Relaxed structures: In0.1875Al0.5Ga0.3125P/Al0.875Ga0.125As0.5625P0.4375 on GaAs0.875Sb0.125(001)

Each layer is strained to the substrate's lattice, and an alloy is one quasirandom cell.

Bulk In0.1875Al0.5Ga0.3125P, strained in its (001) plane (8 Al, 5 Ga, 3 In and 16 P atoms), relaxed in r2SCAN+rVV10:
32
Lattice="8.0723 0 0 0 8.0723 0 0 0 10.7083" pbc="T T T"
In 0 0.001 0.67
Al 0.003 4.037 0.658
Al 4.035 4.036 0.674
Al 4.034 8.071 0.676
P 2.032 4.037 1.982
P 6.042 4.036 1.982
P 2.126 0.001 2.065
P 5.943 0 2.069
Al 2.065 2.032 3.323
Al 6.007 2.032 3.321
Ga 2.067 6.042 3.321
Al 6.01 6.04 3.318
P -0.001 2.017 4.504
P 0.001 6.054 4.51
P 4.036 2.028 4.707
P 4.038 6.044 4.708
In 8.071 -0.001 6.021
In -0.001 4.036 6.02
Al 4.035 4.037 6.027
Ga 4.035 8.07 6.042
P 2.109 -0.001 7.443
P 5.961 0 7.448
P 2.123 4.036 7.418
P 5.945 4.036 7.421
Ga 2.069 2.032 8.726
Al 6.009 2.034 8.728
Ga 2.066 6.039 8.726
Ga 6.006 6.039 8.725
P 0.003 2.113 9.956
P 0 5.962 9.961
P 4.037 2.018 10.091
P 4.036 6.053 10.093

Bulk Al0.875Ga0.125As0.5625P0.4375, strained in its (001) plane (14 Al, 9 As, 2 Ga and 7 P atoms), relaxed in r2SCAN+rVV10:
32
Lattice="8.0723 0 0 0 8.0723 0 0 0 10.876" pbc="T T T"
Al 4.084 4.041 0.63
Al 8.061 8.02 0.637
Ga 4.047 8.069 0.605
Al 8.022 4.087 0.675
As 2.031 4.048 2.008
P 6.038 4.052 2.01
As 2.029 8.061 2.017
As 6.044 8.059 2.024
Al 6.049 2.065 3.343
Al 2.023 2.024 3.403
Al 6.004 6.01 3.386
Ga 2.072 6.05 3.438
As 4.059 2.025 4.775
As 8.049 2.025 4.771
P 4.061 6.046 4.773
As 8.052 6.048 4.769
Al 4.081 4.085 6.133
Al 4.088 8.022 6.121
Al 8.027 4.039 6.178
Al 8.021 8.07 6.166
As 2.034 4.05 7.5
P 6.038 4.051 7.507
As 2.033 8.057 7.497
P 6.039 8.057 7.503
Al 6.005 2.016 8.796
Al 6.048 6.056 8.839
Al 2.069 2.022 8.871
Al 2.021 6.049 8.915
P 4.058 2.025 10.184
As 8.053 2.025 10.184
P 4.056 6.049 10.18
P 8.049 6.045 10.179

A superlattice of the two layers (34 Al, 15 As, 10 Ga, 4 In and 33 P atoms), relaxed in r2SCAN:
96
Lattice="8.0723 0 0 0 8.0723 0 0 0 32.3866" pbc="T T T"
Al 4.041 8.029 0.643
Al 0.003 4.044 0.733
Al 4.033 4.076 0.659
In 8.062 8.071 0.704
P 2.052 4.043 2.008
P 6.02 4.045 2.008
P 2.142 8.067 2.06
P 5.922 8.066 2.08
Al 2.079 2.025 3.33
Al 5.992 2.029 3.331
Ga 2.075 6.049 3.344
Al 6.004 6.045 3.343
P 0 2.015 4.5
P 0.001 6.058 4.526
P 4.035 2.027 4.728
P 4.038 6.047 4.734
In 8.071 0.005 6.035
In 0 4.031 6.031
Al 4.035 4.036 6.044
Ga 4.036 -0.001 6.061
P 2.126 4.035 7.433
P 5.944 4.034 7.438
P 2.111 0.002 7.459
P 5.96 0.003 7.466
Ga 2.075 2.032 8.744
Al 6.005 2.033 8.747
Ga 2.072 6.04 8.742
Ga 6.002 6.041 8.742
P 0.004 2.112 9.959
P 0.002 5.964 9.963
P 4.038 2.015 10.125
P 4.036 6.055 10.126
In 0.006 0.001 11.378
Al 4.032 0 11.432
Al 0.004 4.037 11.357
Al 4.037 4.035 11.417
P 2.007 4.034 12.697
P 6.069 4.035 12.699
P 2.103 0 12.811
P 5.969 0.002 12.799
Al 6.05 2.038 14.044
Al 6.046 6.035 14.035
Al 2.026 2.046 14.055
Ga 2.031 6.023 14.051
P 8.07 2.031 15.348
P 8.067 6.042 15.336
P 4.042 2.049 15.352
P 4.044 6.024 15.355
Ga 4.036 -0.001 16.616
Al 0.002 8.062 16.623
Al 4.074 4.036 16.688
Al 8.035 4.046 16.671
As 2.019 4.039 18.039
P 6.055 4.044 18.021
As 2.023 8.069 18.03
As 6.053 8.063 18.013
Al 2.022 2.019 19.427
Al 6.053 2.059 19.353
Al 6.017 6.013 19.383
Ga 2.061 6.053 19.446
As 4.063 2.023 20.787
As 8.047 2.022 20.787
P 4.065 6.047 20.767
As 8.048 6.05 20.784
Al 4.083 4.088 22.137
Al 4.089 8.018 22.126
Al 8.026 4.039 22.188
Al 8.02 8.069 22.177
As 2.035 4.051 23.509
P 6.037 4.052 23.515
As 2.032 8.056 23.501
P 6.039 8.056 23.507
Al 6.006 2.012 24.798
Al 6.049 6.059 24.842
Al 2.068 2.018 24.877
Al 2.019 6.053 24.922
P 4.061 2.017 26.181
As 8.049 2.021 26.192
P 8.045 6.048 26.187
P 4.058 6.057 26.178
Al 4.087 4.042 27.482
Al 8.054 8.019 27.529
Ga 4.05 8.068 27.494
Al 8.015 4.087 27.554
As 2.046 4.048 28.851
P 6.019 4.054 28.879
As 2.026 8.059 28.901
As 6.042 8.058 28.932
Al 6.034 2.083 30.233
Al 2.035 2.041 30.259
Ga 2.086 6.032 30.301
Al 5.984 5.993 30.28
As 8.065 2.132 31.603
As 8.064 5.948 31.603
As 4.04 2.026 31.67
P 4.042 6.042 31.682
